Relaxed structures: amorphous Cu72W16Zr12

A learned potential made each cell by melting and quenching, and DFT then relaxed it at 0 K.

A cell of the glass, with its volume free (Cu72W16Zr12), relaxed in r2SCAN:
100
Lattice="11.1157 0 0 0 11.1157 0 0 0 11.1157" pbc="T T T"
Cu 1.367 0.648 0.402
W 5.315 5.727 0.432
W 10.573 5.185 0.555
W 7.937 6.353 0.605
W 10.121 7.942 0.656
Cu 6.811 3.693 0.809
W 2.603 5.063 0.782
Cu 3.893 0.196 0.977
Cu 10.402 2.47 1.152
Cu 6.67 10.64 1.158
Cu 2.893 2.512 1.311
Cu 1.396 8.823 1.266
Cu 8.066 1.743 1.39
Zr 10.049 10.811 1.38
W 6.091 7.9 1.634
Cu 5.574 1.716 1.824
Cu 3.769 8.996 1.884
Cu 0.928 3.785 2.223
Cu 8.804 4.16 2.152
W 0.841 6.506 2.201
Cu 4.627 4.071 2.269
W 8.354 8.77 2.373
Cu 3.764 6.641 2.548
Cu 2.114 10.62 2.549
Cu 0.989 1.538 2.597
Cu 6.726 5.44 2.782
W 9.397 6.52 3.097
Cu 5.019 10.591 3.148
Cu 10.897 8.781 3.24
Cu 7.414 0.377 3.321
Cu 3.519 1.347 3.321
Cu 6.823 3.057 3.431
Cu 2.469 4.776 3.7
Zr 9.591 2.066 3.75
Cu 2.155 8.507 3.805
Cu 10.745 4.555 4
Cu 6.674 9.241 4.229
Cu 9.387 10.439 4.165
Cu 4.583 8.196 4.307
Cu 0.501 11.081 4.301
Cu 4.221 3.244 4.419
Cu 4.916 5.557 4.459
Cu 8.253 4.571 4.738
Cu 0.501 6.84 4.725
Cu 5.787 1.37 4.785
Cu 6.937 6.809 4.82
Cu 2.82 10.714 4.88
Zr 1.498 2.425 5.094
Cu 8.788 8.271 5.078
Cu 2.877 6.601 5.152
Cu 4.99 10.476 5.703
Cu 7.932 2.224 5.796
Cu 0.947 4.821 6.007
Cu 10.132 3.338 6.119
Zr 0.121 9.101 6.077
Zr 7.749 10.629 6.2
Cu 10.207 0.753 6.25
Cu 3.801 1.651 6.264
Zr 5.923 3.807 6.373
Cu 3.238 4.303 6.4
Zr 9.677 6.147 6.449
Cu 3.168 8.759 6.368
Cu 1.515 0.284 6.758
W 5.848 8.436 6.837
Cu 4.59 6.291 7.006
Cu 7.055 6.179 7.177
Cu 6.062 1.139 7.374
W 1.708 6.779 7.395
Cu 8.369 4.037 7.621
Cu 8.277 8.294 7.664
Cu 2.085 2.656 7.949
Cu 8.531 1.492 8.059
Cu 10.833 2.293 8.157
Zr 3.91 10.798 8.196
Cu 1.578 9.269 8.327
Cu 4.469 2.738 8.396
Cu 10.612 7.817 8.472
W 0.079 4.888 8.562
Cu 3.7 8.051 8.703
Zr 9.637 10.242 8.749
Cu 6.72 10.124 8.778
Cu 1.252 0.512 9.075
Zr 3.354 5.108 9.105
Cu 6.712 2.433 9.299
W 8.767 6.295 9.317
W 6.364 4.898 9.355
W 6.131 7.441 9.398
Cu 3.127 1.599 10.108
Zr 9.012 3.493 10.191
Zr 1.219 6.991 10.214
Cu 5.447 0.754 10.304
Cu 10.371 1.165 10.266
Cu 7.96 0.511 10.384
Cu 0.345 9.751 10.424
W 1.102 3.426 10.458
Cu 2.757 9.844 10.516
Cu 5.165 9.476 10.729
Cu 7.829 8.957 10.79
Cu 4.689 3.234 10.878
Cu 3.696 7.542 11.096

A cell of the glass, with its volume free (Cu72W16Zr12), relaxed in r2SCAN:
100
Lattice="11.1366 0 0 0 11.1366 0 0 0 11.1366" pbc="T T T"
Zr 11.13 0.043 0.198
Cu 4.28 4.997 0.246
Cu 6.674 5.521 0.332
Cu 9.414 6.541 0.448
Cu 2.057 9.423 0.518
Cu 9.911 2.365 0.769
Cu 7.342 7.842 0.75
Cu 8.349 4.044 1.27
Cu 0.74 7.479 1.388
Cu 7.462 10.455 1.437
W 5.707 3.164 1.462
W 2.695 0.482 1.619
W 2.73 3.461 1.646
Zr 0.02 4.833 1.744
Cu 9.411 9.176 1.684
Cu 5.394 0.637 1.839
Cu 5.489 9.213 1.803
W 2.794 6.079 2.065
Cu 7.675 1.721 2.208
W 5.393 6.541 2.364
Cu 9.597 0.318 2.491
W 0.783 1.821 2.46
Cu 7.95 6.008 2.503
Cu 3.198 8.585 2.503
Cu 9.986 7.308 2.947
Zr 0.67 9.693 3.068
Cu 9.614 2.867 3.155
Cu 7.55 8.256 3.265
W 4.516 4.383 3.491
Cu 7.267 3.915 3.573
Cu 4.089 10.799 3.704
Cu 3.276 2.088 3.782
Cu 0.996 6.781 3.826
Cu 5.684 1.915 3.943
Cu 9.704 5.126 3.999
Zr 7.027 10.765 4.079
W 5.129 8.461 4.274
Zr 1.564 4.159 4.421
Cu 1.862 0.359 4.526
Cu 9.483 9.472 4.474
Cu 10.515 0.896 4.645
W 3.457 6.532 4.615
Cu 8.199 2.01 5.001
Cu 8.888 7.162 5.086
Zr 6.352 6.071 5.221
W 2.626 9.035 5.196
Cu 10.492 3.245 5.393
Cu 0.046 7.928 5.66
Cu 6.11 3.338 5.762
Cu 8.349 4.352 5.87
Cu 7.129 8.686 6.039
Cu 4.968 10.339 6.017
Cu 4.038 1.585 6.072
Cu 1.449 1.958 6.233
Cu 8.695 11.036 6.233
Cu 10.466 5.558 6.281
Cu 6.423 1.013 6.412
Cu 1.673 6.138 6.404
W 0.263 10.369 6.368
Zr 3.849 4.327 6.706
Cu 10.121 1.715 7.036
Zr 4.429 8.028 7.208
Cu 9.414 8.809 7.173
W 2.562 10.763 7.204
Cu 8.342 6.527 7.326
Cu 1.648 8.236 7.518
Cu 6.838 4.482 7.823
Zr 0.875 3.88 8.01
Cu 9.34 4.158 8.047
Cu 7.912 1.92 8.056
W 7.081 10.235 8.117
Cu 5.385 2.44 8.164
Cu 2.939 1.996 8.327
Cu 0.717 0.97 8.521
Cu 9.59 10.984 8.545
W 4.827 11.089 8.54
Cu 2.679 6.253 8.638
Cu 6.586 7.557 8.617
Zr 10.767 6.732 8.763
Cu 5.076 5.725 8.875
Cu 0.515 9.674 8.996
Cu 3.047 9.19 9.271
Cu 3.333 4.039 9.428
Cu 10.027 2.103 9.5
Cu 8.644 8.196 9.469
Cu 8.178 5.786 9.61
Cu 2.397 0.208 10.016
Cu 5.847 3.747 10.029
Cu 8.171 3.428 10.125
Cu 10.412 4.456 10.331
Cu 1.62 7.57 10.3
Cu 6.387 9.387 10.361
Zr 6.832 1.069 10.539
Cu 8.702 10.213 10.594
W 1.296 2.547 10.827
Cu 1.685 5.208 10.796
W 4.038 2.004 10.89
Zr 4.448 7.569 10.854
Cu 10.599 8.576 10.855
Cu 4.391 10.443 11.086

A cell of the glass, with its volume free (Cu72W16Zr12), relaxed in r2SCAN:
100
Lattice="11.1363 0 0 0 11.1363 0 0 0 11.1363" pbc="T T T"
Cu 6.688 6.793 0.112
Zr 8.859 8.725 0.137
Cu 1.139 8.959 0.142
W 10.785 4.548 0.155
W 2.927 1.279 0.3
W 6.537 2.308 0.355
Cu 3.523 9.6 0.77
W 2.415 4.104 0.94
W 0.438 2.137 0.984
Cu 5.432 4.801 1.017
Cu 6.158 9.156 1.015
Zr 4.123 7.059 1.119
W 8.055 4.617 1.244
W 1.283 6.451 1.248
W 8.965 2.248 1.321
Cu 7.373 0.051 1.415
Cu 9.905 10.941 1.541
Cu 9.767 6.546 1.717
Cu 4.476 2.849 1.859
W 4.743 0.306 2.013
Zr 1.439 10.817 2.127
Cu 10.882 8.682 2.151
Cu 7.218 7.175 2.341
Cu 2.445 8.357 2.698
Cu 8.373 9.358 2.733
Cu 2.296 2.211 2.977
Cu 6.506 1.951 3.078
Zr 11.112 4.246 3.09
Cu 4.881 8.823 3.119
Cu 6.303 4.422 3.317
Cu 10.761 1.595 3.434
Zr 3.1 5.201 3.379
Cu 8.509 0.699 3.579
Cu 8.551 5.617 3.647
Cu 6.52 10.53 3.729
Cu 5.378 6.545 3.839
W 0.63 6.811 3.755
Cu 8.577 3.192 3.872
Cu 10.369 10.318 3.966
Cu 3.3 10.379 4.149
Cu 4.449 2.979 4.23
Cu 9.472 7.819 4.162
Cu 7.004 8.264 4.534
Cu 1.16 9.22 4.589
Cu 4.977 0.841 4.892
Cu 2.376 3.339 5.232
Zr 1.32 0.73 5.287
Zr 3.168 7.566 5.345
Cu 8.595 9.861 5.455
Cu 6.451 3.051 5.581
Cu 11.094 3.11 5.621
Cu 7.171 5.36 5.625
Cu 5.163 9.634 5.601
Cu 9.735 0.931 5.673
Cu 4.558 4.997 5.686
Cu 1.338 5.402 5.713
Cu 9.919 5.479 5.668
Cu 7.184 0.728 5.894
Cu 0.001 7.738 6.104
Cu 5.708 7.224 6.244
Cu 8.771 3 6.281
Cu 8.396 7.412 6.353
Cu 3.482 0.032 6.638
Cu 4.396 2.472 6.834
Cu 10.711 10.092 6.785
Cu 1.958 9.293 6.955
Cu 7.001 9.338 7.102
Cu 1.874 2.34 7.299
Cu 2.929 4.445 7.547
Cu 8.648 0.062 7.848
Cu 5.681 4.625 7.763
Cu 3.963 6.551 7.838
Cu 1.543 6.869 7.776
Cu 4.261 8.938 7.797
Cu 10.468 1.803 7.889
Cu 5.534 11.073 7.884
Zr 0.037 4.494 8.048
W 8.388 4.783 7.953
Cu 10.05 6.884 8.005
Cu 1.315 0.202 8.079
Zr 6.902 2.135 8.385
Cu 9.134 8.958 8.575
Zr 6.801 7.114 8.664
Cu 3.523 1.129 8.763
Cu 0.488 8.966 8.832
Cu 7.038 9.822 9.49
W 1.31 2.637 9.738
Cu 2.693 10.221 9.717
Cu 2.717 7.795 9.797
W 9.144 3.102 9.941
Zr 4.338 3.304 9.918
W 2.115 5.297 9.931
Cu 6.775 4.503 10.029
Cu 4.698 5.948 9.974
Cu 0.142 6.988 10.111
Cu 4.995 8.61 10.105
Zr 10.883 0.154 10.187
W 8.953 5.972 10.153
Cu 8.219 0.57 10.339
W 5.266 0.179 10.627

A cell of the glass, with its volume free (Cu72W16Zr12), relaxed in r2SCAN:
100
Lattice="11.1503 0 0 0 11.1503 0 0 0 11.1503" pbc="T T T"
W 3.603 8.579 0.048
Cu 2.66 1.442 0.164
W 0.433 2.87 0.233
Cu 9.479 4.577 0.443
Cu 7.467 9.968 0.426
Zr 9.364 1.171 0.719
Cu 10.675 7.711 0.884
Zr 4.736 10.888 1.049
Cu 7.168 5.688 1.089
Zr 1.133 10.269 1.078
Zr 2.846 4.213 1.176
W 1.962 7.198 1.335
Cu 8.328 7.88 1.4
Cu 6.626 1.43 1.631
W 4.511 6.389 1.69
Cu 5.63 3.88 1.778
Cu 5.948 8.464 1.822
Cu 0.423 5.369 2.098
Cu 7.999 3.409 2.166
Cu 1.652 1.882 2.376
Cu 4.149 2.025 2.362
Cu 9.53 9.878 2.394
Cu 3.561 8.866 2.644
W 10.552 3.078 2.664
W 9.122 5.619 2.82
Cu 7.022 10.39 2.757
Cu 2.861 0.059 3.123
Cu 8.516 1.213 3.246
Cu 11.115 0.39 3.279
W 10.533 7.577 3.5
Cu 1.879 3.902 3.66
Cu 1.365 9.292 3.666
Cu 6.212 2.576 3.801
Cu 4.254 4.236 3.754
W 6.672 5.449 3.771
Cu 5.182 0.404 4.016
Cu 5.216 7.679 4.005
W 8.011 8.141 3.976
Zr 2.398 6.627 4.133
Cu 11.125 5.048 4.475
Cu 3.205 2.093 4.704
Cu 8.261 10.572 4.749
Zr 8.774 3.428 4.794
Cu 3.515 9.847 4.928
Cu 9.95 1.06 5.233
Cu 0.646 2.511 5.173
Cu 1.524 0.188 5.317
Cu 5.99 9.715 5.42
Cu 4.461 5.75 5.53
Zr 10.67 9.399 5.687
Cu 7.12 1.394 5.764
Zr 9.108 6.281 5.756
W 6.348 4.068 5.891
Cu 6.522 6.902 5.987
Cu 1.848 4.461 6.105
Cu 0.592 6.805 6.128
Cu 4.316 8.027 6.216
Cu 4.79 1.37 6.41
Cu 2.057 8.643 6.599
W 8.164 8.849 6.607
Cu 3.971 3.657 6.729
Cu 10.638 4.217 6.782
Cu 8.762 0.073 7.032
Cu 2.349 1.788 7.118
Cu 11.094 1.162 7.329
Cu 8.992 2.394 7.322
Cu 2.985 6.329 7.32
Cu 4.034 10.361 7.282
Cu 8.154 4.572 7.58
Cu 6.436 11.051 7.741
Cu 5.982 8.551 7.823
Cu 1.603 10.642 7.777
Cu 10.106 7.621 7.931
W 5.386 5.63 8.108
Cu 1.013 5.605 8.223
Cu 7.735 6.909 8.213
Zr 6.293 2.774 8.416
Cu 10.373 10.004 8.385
Cu 3.703 8.351 8.609
Cu 0.352 3.141 8.74
Cu 4.263 1.058 8.942
Cu 9.939 5.412 8.954
Cu 7.954 9.503 9.178
Cu 8.969 0.696 9.274
Zr 2.913 3.513 9.254
Zr 1.068 8.234 9.542
Cu 9.26 3.075 9.664
Cu 5.311 10.013 9.668
W 0.475 0.704 9.916
Cu 7.718 5.151 9.882
Cu 2.785 10.575 9.866
W 3.234 6.29 10.082
Cu 9.124 7.346 10.235
Cu 6.751 0.743 10.28
Zr 6.24 7.536 10.445
W 5.242 4.802 10.508
W 0.704 5.482 10.698
Cu 9.902 9.772 10.809
Cu 4.889 2.299 11.009
Cu 7.249 3.069 11.03

A cell of the glass, with its volume free (Cu72W16Zr12), relaxed in r2SCAN:
100
Lattice="11.1155 0 0 0 11.1155 0 0 0 11.1155" pbc="T T T"
Zr 3.488 10.181 0.036
Cu 1.558 8.374 0.064
Cu 10.491 9.806 0.411
Cu 9.748 3.093 0.544
Cu 10.515 7.402 0.521
Cu 8.225 10.694 0.486
Cu 3.171 1.848 0.678
Cu 1.125 0.523 0.797
Cu 5.632 8.732 0.822
Cu 5.815 0.425 1.033
Cu 5.362 2.794 1.446
W 7.628 4.577 1.423
Zr 2.975 4.436 1.486
Cu 9.916 0.911 1.575
Cu 10.542 5.144 1.581
W 5.538 6.065 1.594
Cu 1.434 6.581 1.679
Zr 8.089 7.491 1.714
Cu 7.706 1.962 1.842
Cu 3.47 7.937 1.996
Cu 0.735 2.697 2.087
Cu 7.054 10.02 2.438
Zr 1.264 9.495 2.55
Cu 9.586 9.751 2.743
Cu 9.628 3.15 3.018
Cu 10.592 7.484 3.004
W 4.333 10.328 2.959
Cu 5.725 8.135 3.256
Zr 3.039 1.808 3.362
Cu 5.086 4.033 3.447
Cu 9.043 5.604 3.481
Cu 11.043 0.635 3.601
W 5.799 1.257 3.564
Cu 0.549 5.016 3.634
Cu 8.356 0.478 3.68
Cu 4.087 6.274 3.747
Cu 6.748 5.958 3.871
Cu 7.43 3.414 4.117
Cu 1.688 7.073 4.134
Cu 2.811 4.284 4.513
Cu 0.565 2.828 4.554
W 8.426 8.15 4.602
W 3.385 8.812 4.738
Cu 1.996 10.955 4.681
Cu 6.602 9.973 4.769
Cu 9.296 2.002 5.149
W 10.92 9.33 5.15
Cu 9.793 4.377 5.293
Cu 4.674 2.674 5.493
W 10.536 6.795 5.451
Cu 5.675 7.432 5.569
Zr 4.573 0.043 5.822
Cu 7.028 1.387 5.818
Cu 5.897 4.703 5.793
Cu 0.026 0.737 5.987
Cu 3.385 6.355 6.008
Cu 8.726 10.655 5.961
Cu 1.181 5.046 6.133
Cu 2.14 2.086 6.179
W 8.058 6.215 6.229
Cu 1.546 7.831 6.63
Cu 7.996 3.485 6.667
Cu 10.69 2.992 6.842
Cu 3.47 4.128 7.002
Cu 4.105 8.511 7.15
Cu 9.373 8.52 7.055
Zr 1.994 10.479 7.276
Zr 6.824 9.009 7.458
Cu 9.012 1.411 7.653
Cu 3.898 1.791 7.731
Cu 10.251 5.372 7.788
Cu 10.503 10.424 7.836
Cu 5.82 3.223 7.905
Zr 5.283 6.019 8.008
Cu 6.537 0.709 8.061
Cu 1.241 3.815 8.208
Cu 2.285 6.043 8.255
Cu 0.486 1.452 8.391
Cu 8.372 6.982 8.544
Cu 4.411 10.612 8.56
Cu 7.687 4.647 8.672
Zr 11.038 7.764 8.977
Cu 2.579 8.452 8.964
Cu 8.51 10.58 9.049
Cu 10.001 3.355 9.197
Cu 2.54 1.081 9.544
Cu 5.061 8.449 9.458
W 3.349 3.812 9.621
Cu 0.97 10.326 9.781
W 5.028 1.731 10.049
Zr 7.756 2.098 10.146
Cu 6.336 10.36 10.114
Cu 10.21 0.878 10.232
Cu 8.61 8.574 10.336
W 0.773 5.381 10.391
W 5.763 4.301 10.534
W 6.708 6.712 10.46
W 9.108 5.497 10.572
W 1.052 2.917 10.655
Zr 3.604 6.591 10.672

A cell of the glass, with its volume free (Cu72W16Zr12), relaxed in r2SCAN:
100
Lattice="11.1299 0 0 0 11.1299 0 0 0 11.1299" pbc="T T T"
Cu 0.249 10.691 0.056
Cu 3.007 2.595 0.327
Cu 7.092 9.986 0.415
W 1.582 4.739 0.467
Cu 5.407 2.63 0.649
Cu 6.835 7.615 0.633
Cu 0.459 2.278 0.723
W 9.246 0.917 0.88
Cu 4.869 10.919 0.946
W 10.988 6.469 0.982
Cu 6.259 4.96 1.161
Cu 8.482 6.008 1.266
Cu 4.588 6.779 1.306
Cu 7.663 2.992 1.443
Zr 9.369 8.968 1.42
Zr 2.303 0.307 1.534
Cu 3.384 8.975 1.531
Cu 0.989 8.713 1.773
Cu 9.84 3.966 2.007
Cu 2.274 6.486 2.214
Cu 3.998 4.498 2.362
Cu 5.854 9.032 2.368
Cu 11.089 10.961 2.454
Zr 6.785 0.526 2.551
Cu 4.199 1.839 2.581
Cu 2.02 2.968 2.661
Cu 0.578 4.885 3.032
Cu 6.495 6.748 2.981
Cu 10.863 2.125 3.208
Cu 6.005 3.307 3.271
Cu 7.88 4.795 3.284
Cu 9.527 6.761 3.305
Cu 4.219 10.555 3.445
Cu 9.074 0.125 3.668
Cu 8.459 2.483 3.697
Zr 3.811 7.765 3.809
Cu 7.803 8.68 3.868
Cu 10.382 9.153 3.882
Cu 1.746 9.832 3.884
Cu 2.492 1.035 4.333
Cu 2.555 5.066 4.335
Cu 5.191 5.297 4.649
Zr 0.873 7.127 4.606
Cu 5.351 1.391 4.75
Cu 3.82 3.147 4.691
Cu 0.09 0.323 4.925
Cu 1.144 2.94 5.044
Zr 10.007 4.636 5.109
Cu 7.614 6.212 5.211
Cu 6.194 10.136 5.214
Cu 5.808 7.773 5.271
Cu 7.615 0.949 5.594
Cu 9.452 7.636 5.583
Cu 8.829 9.955 5.649
Cu 9.753 2.071 5.751
Cu 2.677 8.91 5.93
Cu 3.964 10.893 5.899
Zr 7.079 3.65 6.005
Cu 0.094 9.278 6.234
W 3.474 6.372 6.399
Cu 1.654 11.025 6.673
Cu 2.868 2.036 6.789
Cu 4.44 3.905 6.916
W 1.467 4.683 6.94
Cu 7.472 8.242 6.871
Cu 10.779 6.38 6.988
Cu 10.001 0.035 7.293
Cu 0.493 1.972 7.296
W 5.892 6.09 7.279
Zr 5.565 1.248 7.501
Cu 7.504 10.456 7.589
W 9.826 3.943 7.873
W 8.392 6.015 7.926
Zr 4.727 8.574 7.883
W 8.264 1.839 8.115
Zr 1.601 7.883 8.074
Cu 9.783 8.463 8.096
Cu 3.343 10.853 8.327
W 3.095 5.51 8.836
Cu 0.543 10.337 8.765
Cu 3.652 2.903 9.035
Zr 6.273 3.884 9.133
Cu 7.131 8.284 9.308
W 1.148 3.49 9.386
Cu 5.962 10.437 9.441
W 0.086 5.91 9.497
W 10.402 1.451 9.615
Cu 1.902 1.034 9.832
W 8.919 10.463 9.779
Cu 5.175 6.636 9.883
Cu 4.45 1.004 10.14
Cu 7.399 5.886 10.239
Cu 9.174 7.426 10.3
W 7.29 1.316 10.435
Cu 0.191 8.465 10.407
Cu 2.515 9.729 10.362
Zr 9.288 3.925 10.531
W 2.481 7.134 10.821
Cu 4.839 8.807 10.785
Cu 4.182 4.699 11.035
